Relaxed structures: Ia-3 Lu2O3(110) on Fm-3m ZrO2(110)

1 cell of Lu2O3(110) on 4 of ZrO2(110), with [1-11] along [1-1-1]; the film is strained by −0.8% and −0.8% in the plane and +0.8% along its normal. The learned potential PET-MAD placed the film on the substrate, for up to three pairs of terminations. DFT then relaxed up to 6 Å on each side of the interface, with the rest of the substrate held and the rest of the film rigid, and the same atoms of each slab alone.

The strained slab of Ia-3 Lu2O3(110) alone (40 Lu and 60 O atoms), relaxed in r2SCAN+rVV10:
100
Lattice="7.1852 5.0807 0 -7.1852 5.0807 0 0 0 30.24" pbc="T T F"
O 3.703 3.75 6.731
O -0.104 8.987 6.802
Lu 1.468 7.58 6.937
O 0.146 3.175 6.958
O 3.435 6.749 7
Lu -1.822 7.6 7.122
Lu -1.8 2.517 7.162
Lu 2.109 2.504 7.314
O -3.401 6.149 7.315
O -0.026 6.275 7.36
Lu 3.785 5.068 8.411
O -1.519 1.175 8.697
O -2.028 3.897 8.659
Lu 0.017 4.665 8.734
O 1.86 8.535 8.713
Lu -0.004 9.78 8.804
O 2.041 3.902 8.948
O 1.49 1.151 8.954
O -1.89 8.578 8.985
Lu -3.832 5.053 9.062
O 0.069 6.216 10.305
Lu -2.046 2.462 10.423
O 3.425 6.098 10.383
Lu 1.798 2.483 10.649
O -3.432 6.566 10.572
O -0.155 3.465 10.703
Lu 1.788 7.544 10.659
Lu -1.56 7.566 10.885
O 0.152 9.007 10.878
O -3.657 3.786 10.967
Lu 0.227 5.014 12.209
O -1.7 1.493 12.303
O -5.621 6.12 12.292
O 2.119 3.79 12.367
Lu -3.592 5.338 12.456
Lu 3.59 5.359 12.458
O 5.056 3.792 12.55
O -1.562 6.12 12.621
O 1.693 6.582 12.609
Lu 6.955 5.006 12.704
Lu 1.565 2.482 14.032
O -3.539 3.788 13.959
O -0.169 3.928 14.043
O 0.156 8.545 14.203
Lu -1.802 2.471 14.279
Lu -1.8 7.549 14.281
O -3.76 6.557 14.361
O 3.754 6.092 14.517
Lu 2.018 7.539 14.529
O -0.068 1.151 14.6
O 5.148 3.898 15.94
Lu -3.371 5.012 15.856
O 1.889 3.44 15.953
O -1.473 6.224 16.012
Lu -0.007 4.66 16.103
Lu -0.009 9.765 16.106
O 1.462 6.231 16.196
O -1.902 3.445 16.258
O -5.165 3.901 16.269
Lu 3.359 5.009 16.352
O 0.056 1.159 17.606
O -3.751 6.09 17.695
Lu -2.023 7.534 17.68
O 3.748 6.55 17.849
Lu 1.794 2.47 17.929
Lu 1.792 7.553 17.929
O -0.166 8.555 18.009
Lu -1.577 2.487 18.177
O 3.529 3.782 18.25
O 0.153 3.927 18.162
Lu -6.958 5.036 19.528
O 1.563 6.091 19.586
O -1.685 6.565 19.601
O -5.065 3.79 19.672
Lu 3.609 5.329 19.773
Lu -3.599 5.364 19.753
O -2.124 3.79 19.858
O 5.618 6.139 19.939
O 1.7 1.538 19.96
Lu -0.245 4.987 19.991
O 3.691 3.758 21.299
Lu 1.589 7.538 21.347
O -0.163 8.975 21.318
O 0.134 3.461 21.569
Lu -1.789 7.512 21.649
Lu -1.856 2.462 21.739
O 3.422 6.509 21.671
O -3.436 6.027 21.829
O -0.049 6.209 21.948
Lu 2.008 2.444 21.996
Lu 3.904 4.892 23.129
O 5.701 6.092 23.192
O 1.899 8.486 23.239
Lu 0.015 4.655 23.298
Lu -0.011 9.698 23.323
O -1.973 3.986 23.426
Lu -3.907 4.887 23.523
O -5.632 6.128 23.521
O 1.991 4.104 23.593
O -1.81 8.441 23.577

The interface (40 Lu, 148 O and 44 Zr atoms), relaxed in r2SCAN+rVV10:
232
Lattice="7.1852 5.0807 0 -7.1852 5.0807 0 0 0 50.4" pbc="T T F"
O -5.389 3.863 6.873
O -1.797 3.863 6.873
O 1.796 3.863 6.873
O 5.388 3.863 6.873
O -5.389 6.308 6.873
O -1.796 6.308 6.873
O 1.796 6.308 6.873
O 5.389 6.308 6.873
Zr -3.592 5.079 7.137
Zr 0.001 5.079 7.137
Zr 3.593 5.079 7.137
Zr 0.001 10.16 7.137
Zr -1.795 2.539 8.527
Zr 1.798 2.539 8.527
Zr -1.795 7.62 8.527
Zr 1.798 7.62 8.527
O 0.001 1.272 8.71
O -3.591 3.796 8.709
O 0.002 3.796 8.709
O 3.594 3.796 8.709
O -3.592 6.353 8.71
O 0.001 6.353 8.71
O 3.593 6.353 8.71
O 0.002 8.877 8.709
O -1.796 1.271 10.504
O 1.797 1.271 10.504
O -5.389 3.819 10.504
O -1.796 3.819 10.504
O 1.797 3.819 10.504
O 5.389 3.819 10.504
O -1.796 6.352 10.504
O 1.797 6.352 10.504
Zr 0 0 10.577
Zr -3.593 5.081 10.577
Zr 0 5.081 10.577
Zr 3.592 5.081 10.577
O 0 1.27 12.292
Zr -1.796 2.54 12.292
Zr 1.796 2.54 12.292
O -3.593 3.811 12.292
O 0 3.811 12.292
O 3.593 3.811 12.292
O -3.593 6.351 12.292
O 0 6.351 12.292
O 3.593 6.351 12.292
Zr -1.796 7.621 12.292
Zr 1.796 7.621 12.292
O 0 8.891 12.292
Zr 0 0 14.089
O -1.796 1.27 14.089
O 1.796 1.27 14.089
O -5.389 3.811 14.089
O -1.796 3.811 14.089
O 1.796 3.811 14.089
O 5.389 3.811 14.089
Zr -3.593 5.081 14.089
Zr 0 5.081 14.089
Zr 3.593 5.081 14.089
O -1.796 6.351 14.089
O 1.796 6.351 14.089
O 0 1.27 15.885
Zr -1.796 2.54 15.885
Zr 1.796 2.54 15.885
O -3.593 3.811 15.885
O 0 3.811 15.885
O 3.593 3.811 15.885
O -3.593 6.351 15.885
O 0 6.351 15.885
O 3.593 6.351 15.885
Zr -1.796 7.621 15.885
Zr 1.796 7.621 15.885
O 0 8.891 15.885
Zr 0 0 17.681
O -1.796 1.27 17.681
O 1.796 1.27 17.681
O -5.389 3.811 17.681
O -1.796 3.811 17.681
O 1.796 3.811 17.681
O 5.389 3.811 17.681
Zr -3.593 5.081 17.681
Zr 0 5.081 17.681
Zr 3.593 5.081 17.681
O -1.796 6.351 17.681
O 1.796 6.351 17.681
O 0 1.27 19.477
Zr -1.796 2.54 19.477
Zr 1.796 2.54 19.477
O -3.593 3.811 19.477
O 0 3.811 19.477
O 3.593 3.811 19.477
O -3.593 6.351 19.477
O 0 6.351 19.477
O 3.593 6.351 19.477
Zr -1.796 7.621 19.477
Zr 1.796 7.621 19.477
O 0 8.891 19.477
O -1.812 3.716 21.241
Zr -3.607 5.065 21.228
O -5.4 6.227 21.206
O 1.79 6.234 21.239
O -1.789 8.795 21.237
Zr 0.001 10.136 21.231
O 1.816 3.717 21.345
Zr 0 5.086 21.29
Zr 3.61 5.085 21.301
O -1.772 6.261 21.336
O 5.384 6.261 21.3
O 1.787 8.772 21.299
O 0.014 1.376 23.025
O -3.599 3.913 23.033
O -3.642 6.487 23.006
O 3.537 6.47 23.045
Zr -1.856 2.548 23.072
Zr 1.76 2.546 23.073
O -0.146 3.918 23.124
O 0.093 6.445 23.11
Zr -1.746 7.626 23.109
Zr 1.817 7.597 23.142
O -0.024 8.98 23.062
O 3.807 3.947 23.171
Zr -0.025 0.038 24.743
O 1.817 3.682 24.744
Zr -3.582 5.171 24.693
O -1.819 6.249 24.706
O 5.396 6.234 24.729
O -5.417 6.226 24.782
Zr 0.023 5.059 24.917
O 1.86 6.124 24.927
O -1.993 3.736 25.012
Zr 3.618 4.96 25.007
O 1.792 8.758 25.034
O -1.597 8.813 25.142
Lu 1.79 2.275 26.612
Lu -1.605 2.413 26.583
O -3.573 5.97 26.637
O -0.128 6.458 26.628
O 0.17 3.767 26.694
Lu 1.813 7.318 26.733
O -0.027 0.906 26.761
O 3.384 3.736 26.774
O 3.761 6.396 26.818
Lu -1.989 7.516 26.827
O -5.307 3.768 28.227
O -2.018 3.593 28.347
Lu -0.246 5.063 28.344
O 5.574 4.052 28.416
Lu 3.612 5.023 28.527
Lu -3.621 5.106 28.603
O 1.664 6.043 28.635
O 1.919 1.497 28.74
Lu -6.945 5.075 28.758
O -1.874 6.395 28.832
Lu 2.035 7.594 30.11
O 3.369 3.624 30.191
O 0.078 4.08 30.225
O 3.919 6.37 30.257
Lu -1.785 7.945 30.333
O -0.318 1.298 30.434
Lu -1.806 2.858 30.38
O -3.696 4.074 30.541
O 0.24 8.723 30.505
Lu 1.557 2.525 30.602
Lu 3.369 5.078 31.925
O -1.735 6.384 31.852
O 1.635 6.525 31.936
O -5.225 6.06 32.096
Lu 0.003 5.067 32.172
Lu 0.005 10.145 32.174
O 5.229 4.072 32.254
O -1.627 3.608 32.41
Lu -3.363 5.054 32.422
O 1.736 3.747 32.493
Lu -1.567 7.609 33.749
O -0.233 1.414 33.833
O 3.693 6.037 33.846
O 0.331 8.821 33.905
Lu 1.795 2.2 33.999
Lu 1.798 7.256 33.996
O -3.919 3.747 34.089
Lu -2.022 2.525 34.245
O -0.098 6.041 34.151
O -3.36 6.497 34.162
O 1.86 3.755 35.499
Lu 6.967 5.05 35.573
O -1.947 8.687 35.588
O -1.633 4.065 35.742
Lu -3.589 5.068 35.822
Lu 3.598 5.066 35.822
O -5.547 6.07 35.902
Lu 0.227 5.083 36.07
O 5.334 6.378 36.143
O 1.957 6.523 36.055
Lu 2.031 2.529 37.398
O -3.816 3.635 37.481
O 0.104 9.17 37.493
Lu -1.788 2.854 37.645
O -3.263 6.386 37.556
Lu -1.791 7.956 37.647
O -0.325 6.388 37.74
O 0.242 3.636 37.81
O 3.497 4.098 37.798
Lu 1.574 7.602 37.893
O -1.738 1.296 39.142
O 1.65 1.463 39.249
Lu -3.822 5.089 39.25
O 1.956 6.059 39.413
Lu -0.003 5.084 39.486
Lu 0.01 10.14 39.469
O -1.955 4.075 39.554
Lu 3.836 5.051 39.707
O -1.626 8.667 39.749
O 1.737 8.809 39.83
Lu -1.559 2.575 41.089
O 0.32 3.753 41.186
O -3.48 6.078 41.167
O -0.24 6.498 41.205
O -0.078 0.96 41.432
Lu 1.81 2.219 41.353
Lu 1.777 7.273 41.436
O 3.323 3.778 41.465
O 3.825 6.501 41.479
Lu -1.972 7.672 41.777
O 1.824 8.865 42.834
O -1.968 3.636 42.868
Lu -0.298 5.091 42.871
Lu 3.609 5.133 43.012
Lu -3.565 5.111 43.057
O 5.544 4.267 43.231
Lu -6.863 5.108 43.236
O 1.662 5.786 43.245
O 1.902 1.454 43.371
O -1.882 6.342 43.455

The strained slab of Ia-3 Lu2O3(110) alone (40 Lu and 60 O atoms), relaxed in r2SCAN+rVV10:
100
Lattice="7.1852 5.0807 0 -7.1852 5.0807 0 0 0 30.24" pbc="T T F"
O -3.592 6.006 6.738
O -0.201 6.729 6.743
Lu -1.474 2.44 6.794
O 0.25 3.673 6.809
O 3.791 6.615 6.933
Lu 1.816 2.163 6.997
Lu 1.785 7.251 7.014
O -0.094 0.981 7.077
O 3.274 3.629 7.127
Lu -2.113 7.519 7.187
Lu -0.218 5.069 8.321
O 1.858 8.819 8.329
O -1.943 3.592 8.459
O 5.556 4.055 8.614
Lu -3.598 5.047 8.648
Lu 3.649 5.071 8.573
O 1.666 6.078 8.723
Lu -6.966 5.06 8.937
O 1.961 1.408 8.97
O -1.905 6.378 8.979
O 3.363 3.669 10.326
O 0.094 4.135 10.313
Lu 2.053 7.607 10.277
O 3.917 6.408 10.406
Lu -1.783 2.886 10.513
Lu -1.811 7.955 10.499
O -0.315 1.321 10.59
Lu 1.568 2.561 10.744
O -3.686 4.087 10.654
O 0.239 8.711 10.669
O -1.732 6.399 11.989
Lu 3.372 5.093 12.062
O 1.638 6.54 12.074
O -5.222 6.075 12.233
Lu -7.178 5.079 12.311
Lu 0.006 5.082 12.31
O 5.232 4.087 12.391
O -1.624 3.623 12.547
O 1.74 3.762 12.631
Lu -3.36 5.069 12.56
Lu -1.564 7.623 13.886
O -0.23 1.429 13.97
O 3.696 6.051 13.983
O 0.334 8.836 14.042
Lu 1.798 2.215 14.136
Lu 1.801 7.271 14.134
O -3.916 3.762 14.226
O -0.095 6.056 14.288
O -3.357 6.512 14.299
Lu -2.019 2.539 14.383
O 1.863 3.77 15.636
Lu 6.97 5.064 15.71
O -1.944 8.701 15.726
O -1.63 4.08 15.879
Lu -3.586 5.083 15.959
Lu 3.601 5.08 15.959
O -5.544 6.085 16.04
Lu 0.23 5.098 16.207
O 1.96 6.538 16.192
O -1.849 1.312 16.28
Lu 2.034 2.544 17.535
O -3.813 3.65 17.618
O 0.107 9.184 17.63
O -3.259 6.401 17.693
Lu -1.785 2.869 17.782
Lu -1.788 7.971 17.785
O 0.245 3.651 17.947
O 3.5 4.113 17.935
O -0.322 6.403 17.877
Lu 1.577 7.617 18.031
O -1.735 1.311 19.279
O 1.653 1.478 19.386
Lu -3.819 5.104 19.387
Lu -7.173 5.074 19.607
Lu 0 5.099 19.623
O 1.959 6.073 19.55
O -1.952 4.09 19.691
Lu 3.839 5.066 19.844
O -1.623 8.682 19.887
O 1.74 8.824 19.967
Lu -1.556 2.59 21.226
O 0.323 3.768 21.323
O -3.477 6.093 21.305
O -0.237 6.513 21.343
Lu 1.813 2.233 21.49
O -0.075 0.975 21.57
O 3.326 3.793 21.603
O 3.828 6.516 21.616
Lu 1.78 7.288 21.574
Lu -1.969 7.687 21.914
O -1.965 3.651 23.006
O -5.359 3.799 22.971
Lu -0.295 5.106 23.008
Lu 3.612 5.148 23.15
Lu -3.562 5.126 23.194
O 5.547 4.282 23.368
Lu -6.86 5.123 23.374
O 1.665 5.801 23.383
O 1.905 1.468 23.508
O -1.879 6.357 23.592
